Relaxed surfaces of VCr2C (Cmcm)

Miller indices refer to the conventional cell with roughly a = 2.9 Å, b = 8.4 Å, c = 6.6 Å. A slab's termination, or an adsorbate's site, needn't be the most stable one. Unless it was free, the lattice is the bulk crystal's, which may come from another functional.

A (041) slab with OH added as an adsorbate (C30Cr60HOV30), relaxed in r2SCAN with the first 60 atoms held:
122
Lattice="8.649 0 0 1.4415 13.782 0 0 0 23.8636" pbc="T T F"
Cr 1.441 11.656 6.007
Cr 4.324 11.656 6.007
Cr 7.207 11.656 6.007
C 2.883 0.529 6.629
C 5.766 0.529 6.629
C 8.649 0.529 6.629
Cr 1.441 1.807 6.614
Cr 4.324 1.807 6.614
Cr 7.207 1.807 6.614
V 2.883 7.404 6.829
V 5.766 7.404 6.829
V 8.649 7.404 6.829
Cr 1.441 9.583 6.769
Cr 4.324 9.583 6.769
Cr 7.207 9.583 6.769
V 2.883 3.965 6.905
V 5.766 3.965 6.905
V 8.649 3.965 6.905
C 2.883 11.001 7.258
C 5.766 11.001 7.258
C 8.649 11.001 7.258
Cr 2.883 13.117 7.254
Cr 5.766 13.117 7.254
Cr 8.649 13.117 7.254
Cr 1.441 5.68 7.961
Cr 4.324 5.68 7.961
Cr 7.207 5.68 7.961
C 1.441 7.901 8.336
C 4.324 7.901 8.336
C 7.207 7.901 8.336
Cr 2.883 9.358 8.599
Cr 5.766 9.358 8.599
Cr 8.649 9.358 8.599
V 2.883 1.09 8.691
V 5.766 1.09 8.691
V 8.649 1.09 8.691
Cr 1.441 3.238 8.752
Cr 4.324 3.238 8.752
Cr 7.207 3.238 8.752
V 1.441 11.537 8.784
V 4.324 11.537 8.784
V 7.207 11.537 8.784
C 2.883 4.702 9.105
C 5.766 4.702 9.105
C 8.649 4.702 9.105
Cr 2.883 6.884 9.412
Cr 5.766 6.884 9.412
Cr 8.649 6.884 9.412
Cr 2.883 13.207 9.968
Cr 5.766 13.207 9.968
Cr 8.649 13.207 9.968
C 1.441 1.611 10.295
C 4.324 1.611 10.295
C 7.207 1.611 10.295
Cr 2.883 3.043 10.599
Cr 5.766 3.043 10.599
Cr 8.649 3.043 10.599
V 1.441 8.627 10.628
V 4.324 8.627 10.628
V 7.207 8.627 10.628
V 1.439 5.188 10.731
V 4.327 5.188 10.731
V 7.207 5.19 10.734
Cr 2.883 10.77 10.761
Cr 5.765 10.771 10.762
Cr 8.649 10.776 10.767
C 1.441 12.205 11.066
C 4.324 12.2 11.062
C 7.208 12.205 11.066
Cr 2.883 0.611 11.391
Cr 5.769 0.611 11.4
Cr 8.646 0.611 11.4
Cr 2.882 6.932 11.947
Cr 5.767 6.932 11.948
Cr 8.647 6.932 11.948
C 2.883 9.114 12.256
C 5.766 9.116 12.257
C 8.649 9.115 12.257
V 1.432 2.264 12.59
V 4.334 2.264 12.59
V 7.207 2.272 12.591
Cr 1.442 10.578 12.611
Cr 4.324 10.579 12.614
Cr 7.207 10.579 12.61
V 2.879 12.721 12.66
V 5.769 12.721 12.661
V 8.649 12.74 12.679
Cr 2.882 4.46 12.754
Cr 5.775 4.45 12.765
Cr 8.638 4.45 12.765
C 1.436 5.912 13.013
C 4.329 5.912 13.013
C 7.207 5.917 13.024
Cr 1.439 8.135 13.401
Cr 4.327 8.136 13.401
Cr 7.208 8.138 13.399
Cr 2.883 0.688 14.062
Cr 5.744 0.716 14.139
Cr 8.671 0.716 14.139
C 2.883 2.83 14.053
C 5.753 2.811 14.136
C 8.662 2.811 14.137
V 2.882 6.414 14.522
V 5.765 6.41 14.532
V 8.649 6.411 14.532
V 2.879 9.832 14.463
V 5.771 9.837 14.464
V 8.648 9.856 14.458
Cr 7.207 4.228 14.592
Cr 1.433 4.252 14.574
Cr 4.332 4.251 14.575
Cr 1.437 12.008 14.739
Cr 4.325 11.994 14.729
Cr 7.212 12.008 14.739
C 2.892 13.273 14.713
C 5.756 13.273 14.713
C 8.649 13.296 14.752
Cr 7.207 2.129 15.371
Cr 1.567 2.211 15.411
Cr 4.198 2.21 15.411
O 2.883 2.086 16.868
H 2.883 2.801 17.513

A (041) slab with OH added as an adsorbate (C30Cr60HOV30), relaxed in r2SCAN with the first 60 atoms held:
122
Lattice="8.649 0 0 1.4415 13.782 0 0 0 23.8636" pbc="T T F"
Cr 1.441 11.656 6.007
Cr 4.324 11.656 6.007
Cr 7.207 11.656 6.007
C 2.883 0.529 6.629
C 5.766 0.529 6.629
C 8.649 0.529 6.629
Cr 1.441 1.807 6.614
Cr 4.324 1.807 6.614
Cr 7.207 1.807 6.614
V 2.883 7.404 6.829
V 5.766 7.404 6.829
V 8.649 7.404 6.829
Cr 1.441 9.583 6.769
Cr 4.324 9.583 6.769
Cr 7.207 9.583 6.769
V 2.883 3.965 6.905
V 5.766 3.965 6.905
V 8.649 3.965 6.905
C 2.883 11.001 7.258
C 5.766 11.001 7.258
C 8.649 11.001 7.258
Cr 2.883 13.117 7.254
Cr 5.766 13.117 7.254
Cr 8.649 13.117 7.254
Cr 1.441 5.68 7.961
Cr 4.324 5.68 7.961
Cr 7.207 5.68 7.961
C 1.441 7.901 8.336
C 4.324 7.901 8.336
C 7.207 7.901 8.336
Cr 2.883 9.358 8.599
Cr 5.766 9.358 8.599
Cr 8.649 9.358 8.599
V 2.883 1.09 8.691
V 5.766 1.09 8.691
V 8.649 1.09 8.691
Cr 1.441 3.238 8.752
Cr 4.324 3.238 8.752
Cr 7.207 3.238 8.752
V 1.441 11.537 8.784
V 4.324 11.537 8.784
V 7.207 11.537 8.784
C 2.883 4.702 9.105
C 5.766 4.702 9.105
C 8.649 4.702 9.105
Cr 2.883 6.884 9.412
Cr 5.766 6.884 9.412
Cr 8.649 6.884 9.412
Cr 2.883 13.207 9.968
Cr 5.766 13.207 9.968
Cr 8.649 13.207 9.968
C 1.441 1.611 10.295
C 4.324 1.611 10.295
C 7.207 1.611 10.295
Cr 2.883 3.043 10.599
Cr 5.766 3.043 10.599
Cr 8.649 3.043 10.599
V 1.441 8.627 10.628
V 4.324 8.627 10.628
V 7.207 8.627 10.628
V 1.442 5.189 10.733
V 4.324 5.186 10.738
V 7.206 5.189 10.733
Cr 2.882 10.774 10.764
Cr 5.766 10.771 10.761
Cr 8.649 10.774 10.764
C 1.441 12.206 11.069
C 4.324 12.203 11.063
C 7.208 12.203 11.063
Cr 2.884 0.612 11.399
Cr 5.765 0.612 11.399
Cr 8.649 0.61 11.391
Cr 2.883 6.933 11.948
Cr 5.764 6.933 11.948
Cr 8.649 6.931 11.951
C 2.882 9.115 12.255
C 5.767 9.114 12.255
C 8.65 9.115 12.258
V 1.447 2.271 12.578
V 4.324 2.285 12.591
V 7.202 2.271 12.579
Cr 1.441 10.581 12.612
Cr 4.324 10.577 12.61
Cr 7.208 10.578 12.611
V 2.884 12.729 12.671
V 5.765 12.716 12.662
V 8.648 12.729 12.67
Cr 2.883 4.454 12.769
Cr 5.764 4.455 12.769
Cr 8.648 4.455 12.758
C 1.442 5.916 13.022
C 4.324 5.913 13.017
C 7.206 5.915 13.022
Cr 1.441 8.139 13.402
Cr 4.324 8.138 13.4
Cr 7.208 8.138 13.401
Cr 2.908 0.706 14.108
Cr 5.74 0.706 14.106
Cr 8.648 0.705 14.101
C 2.887 2.813 14.126
C 5.763 2.814 14.124
C 8.649 2.817 14.089
V 2.885 6.42 14.528
V 5.763 6.42 14.528
V 8.648 6.406 14.536
V 8.651 9.844 14.463
V 2.879 9.852 14.456
V 5.767 9.851 14.46
Cr 1.432 4.238 14.578
Cr 4.324 4.241 14.595
Cr 7.217 4.239 14.578
Cr 1.441 12.028 14.745
Cr 4.319 12.001 14.739
Cr 7.214 12.001 14.738
C 2.893 13.302 14.736
C 5.766 13.262 14.711
C 8.638 13.303 14.735
Cr 1.395 2.141 15.351
Cr 7.253 2.142 15.352
Cr 4.329 2.211 15.452
O 4.372 2.07 17.221
H 4.376 2.871 17.757

A (021) slab with OH added as an adsorbate (C18Cr36HOV18), relaxed in r2SCAN with the first 36 atoms held:
74
Lattice="-8.649 0 0 -4.3245 -7.7784 0 0 0 24.1318" pbc="T T F"
V -10.09 -7.729 6.239
V -7.207 -7.729 6.239
V -4.324 -7.729 6.239
Cr -7.207 -2.056 6.415
Cr -4.324 -2.056 6.415
Cr -1.441 -2.056 6.415
Cr -11.532 -5.796 6.749
Cr -8.649 -5.796 6.749
Cr -5.766 -5.796 6.749
C -8.649 -3.299 6.79
C -5.766 -3.299 6.79
C -2.883 -3.299 6.79
Cr -10.09 -4.216 7.744
Cr -7.207 -4.216 7.744
Cr -4.324 -4.216 7.744
C -10.09 -6.368 8.091
C -7.207 -6.368 8.091
C -4.324 -6.368 8.091
Cr -7.207 -0.094 8.177
Cr -4.324 -0.094 8.177
Cr -1.441 -0.094 8.177
V -8.649 -2.163 8.611
V -5.766 -2.163 8.611
V -2.883 -2.163 8.611
V -11.532 -5.446 9.495
V -8.649 -5.446 9.495
V -5.766 -5.446 9.495
Cr -10.09 -7.581 9.997
Cr -7.207 -7.581 9.997
Cr -4.324 -7.581 9.997
C -7.207 -1.283 10.053
C -4.324 -1.283 10.053
C -1.441 -1.283 10.053
Cr -10.09 -3.501 10.286
Cr -7.207 -3.501 10.286
Cr -4.324 -3.501 10.286
Cr -8.646 -1.977 11.346
Cr -5.769 -1.977 11.346
Cr -2.883 -1.978 11.339
Cr -7.207 -5.674 11.647
C -8.651 -4.2 11.578
C -5.764 -4.2 11.578
C -2.883 -4.199 11.591
Cr -10.099 -5.678 11.657
Cr -4.316 -5.678 11.657
V -7.207 -0.009 12.118
V -4.329 -0.019 12.125
V -1.437 -0.019 12.125
V -10.088 -3.303 12.997
V -7.207 -3.317 13.015
V -4.327 -3.303 12.997
C -7.207 -6.876 13.512
Cr -11.532 -5.367 13.516
Cr -8.656 -5.361 13.462
Cr -5.759 -5.361 13.462
C -10.097 -6.879 13.561
C -4.318 -6.879 13.561
Cr -8.642 -1.267 13.896
Cr -5.773 -1.267 13.896
Cr -2.883 -1.278 13.877
C -4.323 -2.189 14.834
C -1.443 -2.189 14.834
Cr -11.532 -7.52 14.873
Cr -8.629 -7.461 14.853
Cr -5.786 -7.461 14.853
C -7.207 -2.224 14.853
Cr -8.677 -3.444 15.212
Cr -5.737 -3.444 15.211
Cr -2.883 -3.436 15.168
V -7.207 -5.522 15.374
V -10.073 -5.615 15.536
V -4.341 -5.615 15.536
O -11.532 -6.495 16.65
H -11.531 -6.883 17.531

A (021) slab with OH added as an adsorbate (C18Cr36HOV18), relaxed in r2SCAN with the first 36 atoms held:
74
Lattice="-8.649 0 0 -4.3245 -7.7784 0 0 0 24.1318" pbc="T T F"
V -10.09 -7.729 6.239
V -7.207 -7.729 6.239
V -4.324 -7.729 6.239
Cr -7.207 -2.056 6.415
Cr -4.324 -2.056 6.415
Cr -1.441 -2.056 6.415
Cr -11.532 -5.796 6.749
Cr -8.649 -5.796 6.749
Cr -5.766 -5.796 6.749
C -8.649 -3.299 6.79
C -5.766 -3.299 6.79
C -2.883 -3.299 6.79
Cr -10.09 -4.216 7.744
Cr -7.207 -4.216 7.744
Cr -4.324 -4.216 7.744
C -10.09 -6.368 8.091
C -7.207 -6.368 8.091
C -4.324 -6.368 8.091
Cr -7.207 -0.094 8.177
Cr -4.324 -0.094 8.177
Cr -1.441 -0.094 8.177
V -8.649 -2.163 8.611
V -5.766 -2.163 8.611
V -2.883 -2.163 8.611
V -11.532 -5.446 9.495
V -8.649 -5.446 9.495
V -5.766 -5.446 9.495
Cr -10.09 -7.581 9.997
Cr -7.207 -7.581 9.997
Cr -4.324 -7.581 9.997
C -7.207 -1.283 10.053
C -4.324 -1.283 10.053
C -1.441 -1.283 10.053
Cr -10.09 -3.501 10.286
Cr -7.207 -3.501 10.286
Cr -4.324 -3.501 10.286
Cr -8.649 -1.979 11.344
Cr -5.766 -1.979 11.344
Cr -2.883 -1.98 11.342
Cr -10.099 -5.676 11.644
Cr -7.207 -5.671 11.644
Cr -4.316 -5.676 11.644
C -8.652 -4.198 11.574
C -5.763 -4.198 11.574
C -2.883 -4.196 11.585
V -11.532 -7.776 12.118
V -4.322 -0.019 12.131
V -1.444 -0.019 12.131
V -10.095 -3.325 13.023
V -7.208 -3.314 13.01
V -4.32 -3.325 13.023
C -10.089 -6.871 13.54
C -7.207 -6.893 13.538
C -4.326 -6.871 13.54
Cr -11.532 -5.364 13.495
Cr -8.654 -5.382 13.455
Cr -5.761 -5.382 13.456
Cr -8.66 -1.267 13.865
Cr -5.755 -1.267 13.865
Cr -2.883 -1.26 13.871
Cr -11.532 -7.521 14.838
C -7.207 -2.168 14.822
C -4.322 -2.191 14.825
C -1.444 -2.191 14.825
Cr -8.661 -7.456 14.881
Cr -5.754 -7.456 14.881
Cr -8.631 -3.436 15.172
Cr -5.784 -3.436 15.172
Cr -2.883 -3.377 15.256
V -7.207 -5.528 15.388
V -10.106 -5.567 15.485
V -4.309 -5.567 15.485
O -2.883 -4.794 16.722
H -2.881 -4.638 17.671

A (021) slab with OH added as an adsorbate (C18Cr36HOV18), relaxed in r2SCAN with the first 36 atoms held:
74
Lattice="-8.649 0 0 -4.3245 -7.7784 0 0 0 24.1318" pbc="T T F"
V -10.09 -7.729 6.239
V -7.207 -7.729 6.239
V -4.324 -7.729 6.239
Cr -7.207 -2.056 6.415
Cr -4.324 -2.056 6.415
Cr -1.441 -2.056 6.415
Cr -11.532 -5.796 6.749
Cr -8.649 -5.796 6.749
Cr -5.766 -5.796 6.749
C -8.649 -3.299 6.79
C -5.766 -3.299 6.79
C -2.883 -3.299 6.79
Cr -10.09 -4.216 7.744
Cr -7.207 -4.216 7.744
Cr -4.324 -4.216 7.744
C -10.09 -6.368 8.091
C -7.207 -6.368 8.091
C -4.324 -6.368 8.091
Cr -7.207 -0.094 8.177
Cr -4.324 -0.094 8.177
Cr -1.441 -0.094 8.177
V -8.649 -2.163 8.611
V -5.766 -2.163 8.611
V -2.883 -2.163 8.611
V -11.532 -5.446 9.495
V -8.649 -5.446 9.495
V -5.766 -5.446 9.495
Cr -10.09 -7.581 9.997
Cr -7.207 -7.581 9.997
Cr -4.324 -7.581 9.997
C -7.207 -1.283 10.053
C -4.324 -1.283 10.053
C -1.441 -1.283 10.053
Cr -10.09 -3.501 10.286
Cr -7.207 -3.501 10.286
Cr -4.324 -3.501 10.286
Cr -8.648 -1.983 11.34
Cr -5.766 -1.983 11.35
Cr -2.884 -1.983 11.34
Cr -10.09 -5.667 11.633
Cr -7.217 -5.674 11.631
Cr -4.315 -5.674 11.631
C -8.651 -4.185 11.586
C -5.766 -4.197 11.585
C -2.881 -4.185 11.586
V -7.203 -0.013 12.124
V -4.328 -0.012 12.124
V -1.441 -0.012 12.113
V -10.09 -3.309 13.039
V -7.212 -3.337 13.037
V -4.32 -3.336 13.037
C -10.09 -6.895 13.527
C -7.215 -6.893 13.533
C -4.317 -6.893 13.533
Cr -11.521 -5.371 13.461
Cr -8.66 -5.371 13.461
Cr -5.766 -5.394 13.452
Cr -8.616 -1.265 13.843
Cr -2.916 -1.265 13.843
Cr -5.766 -1.27 13.88
C -7.212 -2.184 14.842
C -4.32 -2.184 14.842
C -1.441 -2.05 14.787
Cr -11.522 -7.466 14.879
Cr -8.659 -7.465 14.879
Cr -5.766 -7.489 14.861
Cr -5.766 -3.431 15.216
Cr -8.676 -3.34 15.287
Cr -2.856 -3.341 15.287
V -10.09 -5.587 15.38
V -7.184 -5.523 15.356
V -4.348 -5.524 15.356
O -10.091 -4.072 16.636
H -10.093 -4.102 17.596
